Relaxed structures from a DFT study of these cases:
- HfCl4 adsorbed on a full inhibitor layer of acetic acid (bound by AcOH + OH* → C2H3O2* + H2O; 5.6 per nm²) on Cu2O(100) with 5.6 bridging OH per nm² (a model of copper's native oxide)
- the reaction [C2H3O2]* + HfCl4 → Cl* + [C2H3O2]HfCl3* at a full inhibitor layer of acetic acid (bound by AcOH + OH* → C2H3O2* + H2O; 5.6 per nm²) on Cu2O(100) with 5.6 bridging OH per nm² (a model of copper's native oxide)
- the reaction HfCl4 → HfCl3* + Cl* at a full inhibitor layer of acetic acid (bound by AcOH + OH* → C2H3O2* + H2O; 5.6 per nm²) on Cu2O(100) with 5.6 bridging OH per nm² (a model of copper's native oxide)
- HfCl4 adsorbed on a full inhibitor layer of acetic acid (bound by AcOH + OH* → C2H3O2* + H2O; 5.6 per nm²), less one molecule per cell, on Cu2O(100) with 5.6 bridging OH per nm² (a model of copper's native oxide)
- the reaction O-H* + HfCl4 → O-HfCl3* + HCl at a full inhibitor layer of acetic acid (bound by AcOH + OH* → C2H3O2* + H2O; 5.6 per nm²), less one molecule per cell, on Cu2O(100) with 5.6 bridging OH per nm² (a model of copper's native oxide)
- the reaction [C2H3O2]* + HfCl4 → Cl* + [C2H3O2]HfCl3* at a full inhibitor layer of acetic acid (bound by AcOH + OH* → C2H3O2* + H2O; 5.6 per nm²), less one molecule per cell, on Cu2O(100) with 5.6 bridging OH per nm² (a model of copper's native oxide)

They can include metastable forms and reference structures, such as a clean host or a free molecule. Learned potentials proposed many of the starting structures, and made any amorphous part.

A slab (C16Cl4Cu64H32HfO48, net moment 2 μB), relaxed in r2SCAN+rVV10 with the first 56 atoms held:
165
Lattice="11.9648 0 0 0 11.9648 0 0 0 27.5" pbc="T T F"
H 2.984 0.804 6.008
H 8.967 0.816 6.012
H 5.975 3.802 6.002
H 11.955 3.81 6.005
H 2.991 6.791 6.003
H 8.97 6.787 6
H 5.982 9.79 6.003
H 11.963 9.783 6.015
O 5.976 2.989 6.521
O 11.957 2.994 6.521
O 2.989 5.976 6.522
O 8.971 5.975 6.521
O 5.98 8.975 6.521
O 11.962 8.967 6.53
O 2.984 11.954 6.526
O 8.966 11.963 6.525
Cu 1.565 0.014 7.71
Cu 4.402 0.014 7.711
Cu 7.549 0.019 7.711
Cu 10.384 0.017 7.71
Cu 1.411 3.013 7.706
Cu 4.558 3.011 7.706
Cu 7.394 3.013 7.707
Cu 10.54 3.014 7.707
Cu 1.57 6.001 7.706
Cu 4.406 5.999 7.708
Cu 7.552 5.999 7.706
Cu 10.388 6.001 7.708
Cu 1.416 8.988 7.714
Cu 4.563 8.997 7.706
Cu 7.397 8.995 7.708
Cu 10.542 8.988 7.713
O 5.975 0.001 8.656
O 2.984 2.989 8.651
O 8.967 2.991 8.653
O 5.98 5.982 8.652
O 11.962 5.983 8.652
O 2.992 8.972 8.655
O 8.968 8.971 8.656
O 11.957 11.963 8.655
Cu 2.983 1.487 9.713
Cu 5.978 1.505 9.71
Cu 8.969 1.488 9.714
Cu 11.959 1.503 9.708
Cu 2.985 4.491 9.708
Cu 5.98 4.481 9.716
Cu 8.97 4.493 9.71
Cu 11.96 4.482 9.714
Cu 2.989 7.469 9.715
Cu 5.978 7.486 9.708
Cu 8.969 7.469 9.718
Cu 11.961 7.485 9.71
Cu 2.986 10.476 9.71
Cu 5.977 10.463 9.717
Cu 8.969 10.476 9.71
Cu 11.958 10.46 9.715
O 3.048 0.001 10.787
O 8.825 0.004 10.766
O 0.043 2.992 10.768
O 6.017 2.986 10.784
O 2.952 5.971 10.811
O 9.041 5.964 10.777
O 6.056 8.977 10.791
O 11.864 8.974 10.817
Cu 4.482 8.976 11.731
Cu 10.12 9.007 11.702
Cu 7.538 2.87 11.82
Cu 10.483 2.881 11.774
Cu 1.558 3.086 11.802
Cu 4.517 6.101 11.787
Cu 7.528 6.148 11.835
Cu 10.526 6.269 11.84
Cu 7.677 8.814 11.811
Cu 1.466 8.973 11.811
Cu 10.333 11.749 11.813
Cu 4.548 3.022 11.887
Cu 1.45 6.211 11.878
Cu 1.554 11.785 11.858
Cu 7.398 11.803 11.933
Cu 4.459 11.823 11.969
O 11.915 11.672 12.744
O 3.012 9.023 12.817
O 9.035 2.742 12.857
O 3.018 3.06 12.888
O 6.003 6.147 12.855
O 11.953 6.412 12.987
O 5.94 11.714 13.041
Cu 8.979 7.61 13.423
Cu 8.812 10.266 13.389
Cu 0.107 1.349 13.549
Cu 8.914 0.883 13.587
Cu 2.889 1.345 13.618
Cu 6.29 4.426 13.557
Cu 9.12 4.427 13.58
Cu 11.82 4.651 13.552
Cu 3.013 7.286 13.627
Cu 11.228 10.254 13.802
Cu 6.256 1.432 13.851
Cu 3.07 10.61 13.9
Cu 6.574 7.588 14.044
Cu 6.474 10.266 14.113
Cu 0.648 7.87 14.163
O 0.097 2.983 14.434
Cu 3.917 3.819 14.357
O 2.763 5.643 14.658
O 9.106 5.95 14.652
O 4.674 7.721 14.819
O 6.738 3.034 14.858
Cl 10.445 8.558 14.964
O 2.958 0.18 15.127
O 1.455 9.524 15.082
O 7.273 8.971 15.227
O 9.543 1.162 15.388
O 4.589 9.881 15.354
O 5.082 0.776 15.586
O 7.067 5.956 15.575
O 11.918 11.068 15.63
C 8.282 5.805 15.69
C 2.068 5.863 15.736
C 4.434 8.667 15.653
C 0.011 3.155 15.759
O 1.229 6.772 15.815
C 3.944 0.501 15.952
C 6.072 3.235 15.97
O 4.922 3.712 15.976
C 0.844 10.261 15.958
O 8.771 11.172 16.056
O 11.537 4.196 16.201
C 9.313 0.335 16.303
H 1.62 1.922 16.284
H 0.09 1.103 16.373
C 0.58 2.054 16.582
H 2.492 3.97 16.659
H 9.58 4.62 16.879
C 2.363 5.015 16.934
H 2.862 8.105 16.932
C 8.952 5.503 16.985
C 3.938 8.265 17.003
Hf 7.855 9.504 17.022
C 6.75 2.852 17.236
H 7.823 3.005 17.153
H 9.643 6.319 17.216
H 3.32 5.338 17.347
H 4.416 7.335 17.295
C 3.582 0.559 17.404
H 6.573 1.782 17.388
C 1.197 10.089 17.399
H 2.271 10.161 17.543
H 2.514 0.49 17.572
H 0.523 2.303 17.639
C 9.678 0.687 17.709
H 1.572 5.124 17.669
H 4.147 9.032 17.746
H 0.888 9.084 17.699
H 3.98 1.483 17.827
H 10.03 1.713 17.773
H 8.222 5.406 17.781
H 4.089 11.7 17.907
H 0.673 10.814 18.017
H 10.451 11.957 18.043
H 6.337 3.408 18.074
Cl 9.914 9.158 18.19
Cl 6.541 11.109 18.175
Cl 6.87 7.737 18.279
H 8.816 0.533 18.358

A slab (C16Cl4Cu64H32HfO48), relaxed in r2SCAN+rVV10 with the first 56 atoms held:
165
Lattice="11.9648 0 0 0 11.9648 0 0 0 27.5" pbc="T T F"
H 2.984 0.804 6.008
H 8.967 0.816 6.012
H 5.975 3.802 6.002
H 11.955 3.81 6.005
H 2.991 6.791 6.003
H 8.97 6.787 6
H 5.982 9.79 6.003
H 11.963 9.783 6.015
O 5.976 2.989 6.521
O 11.957 2.994 6.521
O 2.989 5.976 6.522
O 8.971 5.975 6.521
O 5.98 8.975 6.521
O 11.962 8.967 6.53
O 2.984 11.954 6.526
O 8.966 11.963 6.525
Cu 1.565 0.014 7.71
Cu 4.402 0.014 7.711
Cu 7.549 0.019 7.711
Cu 10.384 0.017 7.71
Cu 1.411 3.013 7.706
Cu 4.558 3.011 7.706
Cu 7.394 3.013 7.707
Cu 10.54 3.014 7.707
Cu 1.57 6.001 7.706
Cu 4.406 5.999 7.708
Cu 7.552 5.999 7.706
Cu 10.388 6.001 7.708
Cu 1.416 8.988 7.714
Cu 4.563 8.997 7.706
Cu 7.397 8.995 7.708
Cu 10.542 8.988 7.713
O 5.975 0.001 8.656
O 2.984 2.989 8.651
O 8.967 2.991 8.653
O 5.98 5.982 8.652
O 11.962 5.983 8.652
O 2.992 8.972 8.655
O 8.968 8.971 8.656
O 11.957 11.963 8.655
Cu 2.983 1.487 9.713
Cu 5.978 1.505 9.71
Cu 8.969 1.488 9.714
Cu 11.959 1.503 9.708
Cu 2.985 4.491 9.708
Cu 5.98 4.481 9.716
Cu 8.97 4.493 9.71
Cu 11.96 4.482 9.714
Cu 2.989 7.469 9.715
Cu 5.978 7.486 9.708
Cu 8.969 7.469 9.718
Cu 11.961 7.485 9.71
Cu 2.986 10.476 9.71
Cu 5.977 10.463 9.717
Cu 8.969 10.476 9.71
Cu 11.958 10.46 9.715
O 0.079 2.991 10.792
O 5.909 2.993 10.778
O 3 5.974 10.782
O 8.977 5.974 10.781
O 0.094 8.969 10.788
O 5.941 8.972 10.787
O 2.955 11.963 10.806
O 8.874 11.962 10.797
Cu 7.412 2.981 11.838
Cu 10.52 3.005 11.828
Cu 7.471 6.019 11.833
Cu 7.481 8.919 11.786
Cu 10.555 8.955 11.844
Cu 1.538 2.952 11.933
Cu 4.451 2.951 11.901
Cu 1.519 5.97 11.862
Cu 4.466 6.023 11.888
Cu 10.468 5.969 11.856
Cu 1.544 8.997 11.931
Cu 4.455 8.984 11.859
Cu 7.415 11.886 11.934
Cu 1.453 11.961 11.877
Cu 10.368 11.96 11.859
Cu 4.382 11.939 11.973
O 8.965 2.999 12.808
O 9.004 8.898 12.811
O 0.012 5.994 12.895
O 5.99 6.122 12.903
O 11.88 11.935 12.889
O 3.017 2.877 13.037
O 3.039 9.041 13.015
O 5.907 11.938 12.979
Cu 5.942 1.687 13.713
Cu 11.935 1.652 13.721
Cu 8.838 4.611 13.708
Cu 11.919 10.29 13.75
Cu 11.963 4.377 13.796
Cu 5.884 4.491 13.767
Cu 2.938 4.587 13.77
Cu 8.934 7.315 13.757
Cu 2.899 7.356 13.774
Cu 0.084 7.606 13.824
Cu 5.903 7.765 13.774
Cu 9.291 1.533 13.893
Cu 8.477 10.326 13.855
Cu 2.827 10.695 13.873
Cu 2.575 1.363 14.112
Cu 5.252 11.392 14.686
O 5.781 3.073 14.998
O 5.632 9.186 14.989
O 11.927 2.996 15.093
O 2.772 5.975 15.075
O 8.775 5.951 15.06
O 0.185 8.993 15.119
O 1.904 11.799 15.151
O 9.711 0.537 15.415
O 7.875 11.236 15.363
O 10.937 6.035 15.681
O 4.914 6.234 15.719
O 2.064 2.693 15.85
O 7.839 2.716 15.83
O 10.065 9.245 15.921
C 0.906 3.058 16.03
C 6.685 3.082 15.989
C 9.765 5.817 15.953
C 3.745 6.01 15.999
C 8.752 11.906 15.994
C 11.228 8.922 16.094
H 7.168 7.335 16.222
C 5.743 8.903 16.235
H 11.786 0.604 16.401
C 1.676 11.476 16.374
H 7.824 8.932 16.568
Cl 4.918 0.265 16.676
C 6.98 8.264 16.761
O 4.813 9.2 17.03
O 2.375 10.617 16.96
C 0.528 0.135 17.082
H 9.037 4.3 17.217
H 0.27 4.667 17.232
H 5.98 4.656 17.203
C 0.422 3.591 17.341
C 6.141 3.578 17.29
C 9.296 5.361 17.298
H 0.209 7.434 17.257
C 3.269 5.736 17.388
C 11.779 8.44 17.398
H 5.176 3.113 17.489
H 3.067 4.664 17.466
C 8.653 11.959 17.481
H 11.417 3.152 17.579
H 8.39 5.891 17.587
H 2.341 6.27 17.587
H 0.653 9.061 17.714
H 0.024 11.343 17.685
H 7.617 0.163 17.775
H 0.939 0.86 17.79
H 6.885 8.079 17.828
H 9.303 0.764 17.89
H 8.938 10.981 17.879
H 10.075 5.497 18.044
H 1.143 3.39 18.129
H 6.839 3.369 18.098
H 4.023 6.021 18.115
H 11.003 8.432 18.16
Hf 3.965 10.524 18.393
Cl 3.004 0.436 19.515
Cl 2.843 8.759 19.497
Cl 5.992 10.54 19.627

A slab (C16Cl4Cu64H32HfO48), relaxed in r2SCAN+rVV10 with the first 56 atoms held:
165
Lattice="11.9648 0 0 0 11.9648 0 0 0 27.5" pbc="T T F"
H 2.984 0.804 6.008
H 8.967 0.816 6.012
H 5.975 3.802 6.002
H 11.955 3.81 6.005
H 2.991 6.791 6.003
H 8.97 6.787 6
H 5.982 9.79 6.003
H 11.963 9.783 6.015
O 5.976 2.989 6.521
O 11.957 2.994 6.521
O 2.989 5.976 6.522
O 8.971 5.975 6.521
O 5.98 8.975 6.521
O 11.962 8.967 6.53
O 2.984 11.954 6.526
O 8.966 11.963 6.525
Cu 1.565 0.014 7.71
Cu 4.402 0.014 7.711
Cu 7.549 0.019 7.711
Cu 10.384 0.017 7.71
Cu 1.411 3.013 7.706
Cu 4.558 3.011 7.706
Cu 7.394 3.013 7.707
Cu 10.54 3.014 7.707
Cu 1.57 6.001 7.706
Cu 4.406 5.999 7.708
Cu 7.552 5.999 7.706
Cu 10.388 6.001 7.708
Cu 1.416 8.988 7.714
Cu 4.563 8.997 7.706
Cu 7.397 8.995 7.708
Cu 10.542 8.988 7.713
O 5.975 0.001 8.656
O 2.984 2.989 8.651
O 8.967 2.991 8.653
O 5.98 5.982 8.652
O 11.962 5.983 8.652
O 2.992 8.972 8.655
O 8.968 8.971 8.656
O 11.957 11.963 8.655
Cu 2.983 1.487 9.713
Cu 5.978 1.505 9.71
Cu 8.969 1.488 9.714
Cu 11.959 1.503 9.708
Cu 2.985 4.491 9.708
Cu 5.98 4.481 9.716
Cu 8.97 4.493 9.71
Cu 11.96 4.482 9.714
Cu 2.989 7.469 9.715
Cu 5.978 7.486 9.708
Cu 8.969 7.469 9.718
Cu 11.961 7.485 9.71
Cu 2.986 10.476 9.71
Cu 5.977 10.463 9.717
Cu 8.969 10.476 9.71
Cu 11.958 10.46 9.715
O 0.056 2.991 10.792
O 5.898 2.992 10.776
O 2.996 5.975 10.783
O 8.975 5.974 10.78
O 0.094 8.97 10.788
O 5.961 8.972 10.788
O 2.948 11.963 10.807
O 8.897 11.962 10.8
Cu 7.393 2.969 11.845
Cu 10.502 3.005 11.836
Cu 7.468 6.008 11.828
Cu 7.496 8.921 11.794
Cu 1.453 0.005 11.889
Cu 10.376 0.002 11.885
Cu 1.517 2.968 11.927
Cu 4.431 2.96 11.888
Cu 1.515 5.978 11.865
Cu 4.466 6.016 11.886
Cu 10.463 5.971 11.856
Cu 1.551 8.993 11.923
Cu 4.476 8.975 11.859
Cu 10.561 8.96 11.851
Cu 7.428 11.888 11.922
Cu 4.39 11.933 11.953
O 8.946 2.984 12.815
O 9.015 8.908 12.824
O 11.889 0 12.917
O 0.005 6.002 12.897
O 5.992 6.092 12.902
O 2.996 2.913 13.026
O 3.05 9.021 13.002
O 5.916 11.939 12.958
Cu 5.872 1.677 13.709
Cu 11.93 1.692 13.737
Cu 8.795 4.591 13.715
Cu 11.954 4.39 13.802
Cu 5.841 4.461 13.767
Cu 2.949 4.617 13.78
Cu 2.914 7.344 13.783
Cu 8.901 7.318 13.753
Cu 0.105 7.607 13.827
Cu 5.92 7.733 13.781
Cu 11.948 10.31 13.751
Cu 9.304 1.557 13.935
Cu 8.527 10.362 13.852
Cu 2.864 10.654 13.883
Cu 2.548 1.417 14.106
Cu 5.34 11.307 14.666
O 5.667 3.049 15.003
O 8.725 5.946 15.044
O 5.656 9.148 15.006
O 11.925 3.033 15.122
O 2.802 5.985 15.109
O 0.225 9.003 15.105
O 2.03 11.82 15.148
O 7.914 11.255 15.366
O 9.717 0.602 15.481
O 10.874 6.073 15.701
O 4.963 6.172 15.714
O 7.722 2.685 15.838
O 2.076 2.761 15.852
C 9.708 5.801 15.946
O 10.13 9.334 15.939
C 6.561 3.025 16.003
C 0.916 3.115 16.045
C 3.787 6.023 16.017
C 8.767 11.929 16.028
C 11.274 8.945 16.089
H 11.874 0.66 16.336
H 7.179 7.303 16.291
C 5.765 8.869 16.255
C 1.741 11.493 16.358
H 7.86 8.912 16.519
Cl 4.981 0.188 16.659
C 7.019 8.265 16.781
C 0.592 0.183 17.035
O 4.82 9.137 17.043
O 2.389 10.604 16.957
H 9.011 4.203 17.134
H 0.268 4.726 17.242
H 0.343 7.456 17.19
C 6.001 3.456 17.321
H 5.936 4.548 17.317
C 9.237 5.267 17.262
H 4.994 3.06 17.448
C 0.444 3.653 17.357
C 3.317 5.846 17.423
C 11.819 8.411 17.375
C 8.643 11.942 17.513
H 11.453 3.197 17.617
H 3.061 4.792 17.56
H 8.311 5.755 17.562
H 2.422 6.437 17.607
H 0.058 11.406 17.63
H 1.001 0.907 17.745
H 7.607 0.18 17.787
H 0.621 9.085 17.761
H 6.958 8.141 17.86
H 8.877 10.945 17.893
H 9.31 0.712 17.956
H 10.002 5.396 18.023
H 6.647 3.128 18.132
H 1.182 3.474 18.135
H 4.096 6.129 18.126
H 11.023 8.295 18.106
Hf 3.988 10.502 18.388
Cl 3.066 0.454 19.475
Cl 2.828 8.783 19.528
Cl 6.006 10.49 19.635

A slab (C14Cl4Cu64H30HfO47), relaxed in r2SCAN+rVV10 with the first 56 atoms held:
160
Lattice="11.9648 0 0 0 11.9648 0 0 0 27.5" pbc="T T F"
H 2.984 0.804 6.008
H 8.967 0.816 6.012
H 5.975 3.802 6.002
H 11.955 3.81 6.005
H 2.991 6.791 6.003
H 8.97 6.787 6
H 5.982 9.79 6.003
H 11.963 9.783 6.015
O 5.976 2.989 6.521
O 11.957 2.994 6.521
O 2.989 5.976 6.522
O 8.971 5.975 6.521
O 5.98 8.975 6.521
O 11.962 8.967 6.53
O 2.984 11.954 6.526
O 8.966 11.963 6.525
Cu 1.565 0.014 7.71
Cu 4.402 0.014 7.711
Cu 7.549 0.019 7.711
Cu 10.384 0.017 7.71
Cu 1.411 3.013 7.706
Cu 4.558 3.011 7.706
Cu 7.394 3.013 7.707
Cu 10.54 3.014 7.707
Cu 1.57 6.001 7.706
Cu 4.406 5.999 7.708
Cu 7.552 5.999 7.706
Cu 10.388 6.001 7.708
Cu 1.416 8.988 7.714
Cu 4.563 8.997 7.706
Cu 7.397 8.995 7.708
Cu 10.542 8.988 7.713
O 5.975 0.001 8.656
O 2.984 2.989 8.651
O 8.967 2.991 8.653
O 5.98 5.982 8.652
O 11.962 5.983 8.652
O 2.992 8.972 8.655
O 8.968 8.971 8.656
O 11.957 11.963 8.655
Cu 2.983 1.487 9.713
Cu 5.978 1.505 9.71
Cu 8.969 1.488 9.714
Cu 11.959 1.503 9.708
Cu 2.985 4.491 9.708
Cu 5.98 4.481 9.716
Cu 8.97 4.493 9.71
Cu 11.96 4.482 9.714
Cu 2.989 7.469 9.715
Cu 5.978 7.486 9.708
Cu 8.969 7.469 9.718
Cu 11.961 7.485 9.71
Cu 2.986 10.476 9.71
Cu 5.977 10.463 9.717
Cu 8.969 10.476 9.71
Cu 11.958 10.46 9.715
O 6.003 2.993 10.811
O 11.892 2.991 10.778
O 3 5.975 10.783
O 8.973 5.975 10.792
O 5.964 8.975 10.791
O 11.945 8.971 10.797
O 3.061 11.96 10.782
O 8.919 11.96 10.782
Cu 1.43 2.901 11.821
Cu 4.45 2.939 11.804
Cu 4.506 5.893 11.845
Cu 1.493 5.991 11.842
Cu 10.422 8.942 11.833
Cu 1.505 8.978 11.827
Cu 1.567 11.935 11.843
Cu 7.464 3.011 11.942
Cu 10.426 3.008 11.889
Cu 7.508 5.875 11.9
Cu 10.429 5.954 11.92
Cu 7.434 8.907 11.865
Cu 4.501 8.983 11.89
Cu 10.404 11.926 11.853
Cu 4.479 0.148 11.951
Cu 7.528 0.121 11.974
O 2.939 2.722 12.833
O 0.009 11.947 12.805
O 6.004 0.428 12.948
O 5.993 5.812 12.924
O 0.005 6.011 12.922
O 8.926 8.914 12.889
O 2.986 9.042 12.886
O 8.968 2.934 12.989
Cu 2.797 4.401 13.642
Cu 8.99 10.719 13.594
Cu 3.072 10.861 13.611
Cu 3.167 7.406 13.667
Cu 9.253 1.222 13.821
Cu 0.004 1.503 13.832
Cu 0.052 4.4 13.829
Cu 8.888 7.341 13.822
Cu 11.693 10.462 13.83
Cu 5.544 4.255 13.862
Cu 5.916 7.436 13.854
Cu 11.692 7.5 13.941
Cu 9.065 4.524 13.952
Cu 2.705 1.354 14.098
Cu 5.588 11.103 14.172
Cu 6.684 1.511 14.317
O 2.945 5.909 14.764
O 0.067 2.934 15.01
O 11.531 9.01 14.993
O 8.805 6.015 15.139
O 2.391 10.497 15.422
Cl 4.628 3.097 15.45
O 8.614 10.648 15.51
O 6.066 8.17 15.553
O 9.55 0.701 15.665
O 2.432 0.727 15.825
C 2.154 6.105 15.83
O 5.314 10.28 15.764
O 7.339 2.204 15.937
O 10.155 3.704 15.948
C 11.181 3.047 16.04
O 1.134 5.464 15.998
H 8.285 2.011 16.071
O 7.207 4.888 16.14
C 8.029 5.826 16.158
C 5.686 9.168 16.228
C 2.364 11.481 16.205
C 9.045 11.616 16.187
C 11.497 9.338 16.286
H 2.382 8.161 16.352
O 11.521 10.506 16.621
H 3.738 7.125 16.813
C 2.653 7.176 16.753
H 11.441 7.225 16.811
H 8.419 7.719 17.027
H 11.8 1.3 17.056
C 11.64 2.356 17.277
C 8.22 6.696 17.345
C 11.409 8.212 17.269
Hf 6.38 3.3 17.399
H 0.641 2.777 17.567
H 2.216 7.048 17.74
C 5.688 9.047 17.725
C 2.291 11.256 17.685
C 8.896 11.583 17.676
H 10.486 8.334 17.837
H 7.905 0.016 17.92
H 9.092 6.312 17.882
H 2.169 10.201 17.912
H 7.355 6.642 17.999
H 5.496 8.024 18.04
H 0.26 8.315 17.983
H 8.957 10.56 18.04
H 10.908 2.48 18.07
H 6.678 9.34 18.085
H 3.215 11.637 18.124
H 1.467 11.825 18.111
H 9.645 0.239 18.159
H 4.965 9.735 18.158
Cl 4.971 5 18.342
Cl 5.359 1.417 18.416
Cl 8.258 3.425 18.812

A slab (C14Cl4Cu64H30HfO47), relaxed in r2SCAN+rVV10 with the first 56 atoms held:
160
Lattice="11.9648 0 0 0 11.9648 0 0 0 27.5" pbc="T T F"
H 2.984 0.804 6.008
H 8.967 0.816 6.012
H 5.975 3.802 6.002
H 11.955 3.81 6.005
H 2.991 6.791 6.003
H 8.97 6.787 6
H 5.982 9.79 6.003
H 11.963 9.783 6.015
O 5.976 2.989 6.521
O 11.957 2.994 6.521
O 2.989 5.976 6.522
O 8.971 5.975 6.521
O 5.98 8.975 6.521
O 11.962 8.967 6.53
O 2.984 11.954 6.526
O 8.966 11.963 6.525
Cu 1.565 0.014 7.71
Cu 4.402 0.014 7.711
Cu 7.549 0.019 7.711
Cu 10.384 0.017 7.71
Cu 1.411 3.013 7.706
Cu 4.558 3.011 7.706
Cu 7.394 3.013 7.707
Cu 10.54 3.014 7.707
Cu 1.57 6.001 7.706
Cu 4.406 5.999 7.708
Cu 7.552 5.999 7.706
Cu 10.388 6.001 7.708
Cu 1.416 8.988 7.714
Cu 4.563 8.997 7.706
Cu 7.397 8.995 7.708
Cu 10.542 8.988 7.713
O 5.975 0.001 8.656
O 2.984 2.989 8.651
O 8.967 2.991 8.653
O 5.98 5.982 8.652
O 11.962 5.983 8.652
O 2.992 8.972 8.655
O 8.968 8.971 8.656
O 11.957 11.963 8.655
Cu 2.983 1.487 9.713
Cu 5.978 1.505 9.71
Cu 8.969 1.488 9.714
Cu 11.959 1.503 9.708
Cu 2.985 4.491 9.708
Cu 5.98 4.481 9.716
Cu 8.97 4.493 9.71
Cu 11.96 4.482 9.714
Cu 2.989 7.469 9.715
Cu 5.978 7.486 9.708
Cu 8.969 7.469 9.718
Cu 11.961 7.485 9.71
Cu 2.986 10.476 9.71
Cu 5.977 10.463 9.717
Cu 8.969 10.476 9.71
Cu 11.958 10.46 9.715
O 3.034 -0.001 10.784
O 0.019 2.99 10.788
O 6.013 2.99 10.797
O 2.978 5.974 10.784
O 8.885 5.971 10.786
O 0.026 8.973 10.795
O 5.921 8.978 10.794
O 8.953 11.96 10.795
Cu 10.385 5.944 11.835
Cu 1.465 5.964 11.832
Cu 7.417 8.925 11.842
Cu 10.455 8.959 11.803
Cu 1.554 0.019 11.865
Cu 4.461 0.147 11.939
Cu 7.522 0.063 11.949
Cu 1.515 2.936 11.855
Cu 7.484 2.911 11.905
Cu 4.516 2.976 11.861
Cu 10.494 2.952 11.855
Cu 4.451 5.95 11.882
Cu 7.393 5.932 11.869
Cu 1.519 8.968 11.874
Cu 4.471 8.956 11.92
Cu 10.43 11.952 11.888
O 8.942 8.937 12.827
O 0.022 0.044 12.872
O 6 0.391 12.926
O 9.015 2.731 12.914
O 3.016 2.839 12.906
O 11.9 5.972 12.857
O 5.924 5.904 12.951
O 2.985 9.004 12.961
Cu 6.149 4.08 13.648
Cu 9.036 10.716 13.585
Cu 3.028 10.869 13.591
Cu 2.648 4.41 13.825
Cu 8.844 4.36 13.752
Cu 11.875 4.419 13.83
Cu 2.72 7.428 13.835
Cu 8.945 7.383 13.772
Cu 6.088 7.473 13.911
Cu 11.802 7.505 13.858
Cu 11.679 10.504 13.868
Cu 9.257 1.192 13.997
Cu 0.033 1.502 13.972
Cu 2.849 1.438 14.128
Cu 5.527 11.059 14.134
Cu 6.552 1.529 14.308
O 2.381 5.922 14.895
O 8.881 5.88 14.878
O 11.559 8.988 14.937
O 11.906 3 15.041
O 2.135 10.673 15.326
Cl 4.87 3.765 15.465
O 6.292 8.289 15.545
O 8.546 10.538 15.466
O 5.144 10.214 15.696
O 9.386 0.609 15.81
O 2.721 0.796 15.858
O 7.149 2.06 15.994
C 8.382 5.743 16.075
H 8.036 1.687 16.165
C 2.682 6.109 16.195
C 5.686 9.185 16.197
C 8.909 11.459 16.233
C 2.383 11.573 16.172
C 11.485 3.25 16.298
O 7.76 4.701 16.322
C 11.585 9.185 16.262
H 2.262 4.034 16.61
O 10.99 4.326 16.563
H 11.652 7.05 16.605
O 3.15 7.168 16.557
H 8.86 7.75 16.641
O 11.365 10.285 16.723
H 11.52 1.183 16.861
C 2.295 4.997 17.118
C 8.64 6.784 17.094
C 11.939 7.987 17.084
H 1.062 7.99 17.2
C 11.77 2.159 17.278
H 0.88 2.165 17.483
Hf 6.503 3.365 17.477
H 1.294 5.219 17.501
C 2.267 11.256 17.63
H 9.503 6.434 17.67
C 5.588 9.025 17.681
C 8.714 11.313 17.708
H 7.786 6.843 17.766
H 2.528 10.212 17.797
H 4.867 8.229 17.882
H 1.227 11.392 17.932
H 2.991 4.959 17.953
H 8.694 10.262 17.982
H 7.753 11.767 17.972
H 11.489 8.071 18.072
H 6.546 8.703 18.086
H 11.215 2.335 18.196
H 5.266 9.951 18.15
H 2.904 11.918 18.212
H 9.493 11.841 18.251
Cl 4.97 1.853 18.452
Cl 5.655 5.345 18.526
Cl 8.384 2.863 18.807
